Relaxed crystal structures

Rh2PdH2 (I4/mmm), relaxed in r2SCAN:
{"group": "I4/mmm", "cell": {"a": 2.807, "c": 12.106}, "sites": [["Pd", "2a", 0, 0, 0], ["Rh", "4e", 0, 0, 0.3327], ["H", "4e", 0, 0, 0.166]]}

RhCuBe2 (Fm-3m), relaxed in r2SCAN:
{"group": "Fm-3m", "cell": {"a": 5.433}, "sites": [["Cu", "4a", 0, 0, 0], ["Be", "8c", 0.25, 0.25, 0.25], ["Rh", "4b", 0.5, 0.5, 0.5]]}

TiCoRhBe (F-43m), relaxed in r2SCAN:
{"group": "F-43m", "cell": {"a": 5.729}, "sites": [["Ti", "4a", 0, 0, 0], ["Be", "4b", 0.5, 0.5, 0.5], ["Rh", "4c", 0.25, 0.25, 0.25], ["Co", "4d", 0.75, 0.75, 0.75]]}

Rh2PdH2 (I-4m2), relaxed in r2SCAN:
{"group": "I-4m2", "cell": {"a": 2.826, "c": 12.589}, "sites": [["Pd", "2a", 0, 0, 0], ["Rh", "4e", 0, 0, 0.3197], ["H", "4f", 0, 0.5, 0.0903]]}

CaRhZnH (P-6m2), relaxed in PBEsol:
{"group": "P-6m2", "cell": {"a": 4.349, "c": 3.664}, "sites": [["Rh", "1a", 0, 0, 0], ["H", "1b", 0, 0, 0.5], ["Zn", "1c", "1/3", "2/3", 0], ["Ca", "1f", "2/3", "1/3", 0.5]]}

ThNiRhH (P-6m2), relaxed in r2SCAN:
{"group": "P-6m2", "cell": {"a": 4.3, "c": 3.787}, "sites": [["Rh", "1a", 0, 0, 0], ["H", "1b", 0, 0, 0.5], ["Ni", "1c", "1/3", "2/3", 0], ["Th", "1f", "2/3", "1/3", 0.5]]}

ThRhPdH (P-6m2), relaxed in r2SCAN:
{"group": "P-6m2", "cell": {"a": 4.556, "c": 3.611}, "sites": [["Rh", "1a", 0, 0, 0], ["H", "1b", 0, 0, 0.5], ["Pd", "1c", "1/3", "2/3", 0], ["Th", "1f", "2/3", "1/3", 0.5]]}

CaRhHgH (P-6m2), relaxed in r2SCAN:
{"group": "P-6m2", "cell": {"a": 4.708, "c": 3.55}, "sites": [["Rh", "1a", 0, 0, 0], ["H", "1b", 0, 0, 0.5], ["Hg", "1c", "1/3", "2/3", 0], ["Ca", "1f", "2/3", "1/3", 0.5]]}

SrRhHgH (P-6m2), relaxed in PBEsol:
{"group": "P-6m2", "cell": {"a": 4.764, "c": 3.653}, "sites": [["Rh", "1a", 0, 0, 0], ["H", "1b", 0, 0, 0.5], ["Hg", "1c", "1/3", "2/3", 0], ["Sr", "1f", "2/3", "1/3", 0.5]]}

SrRhHgH (P-6m2), relaxed in r2SCAN:
{"group": "P-6m2", "cell": {"a": 4.809, "c": 3.688}, "sites": [["Rh", "1a", 0, 0, 0], ["H", "1b", 0, 0, 0.5], ["Hg", "1c", "1/3", "2/3", 0], ["Sr", "1f", "2/3", "1/3", 0.5]]}
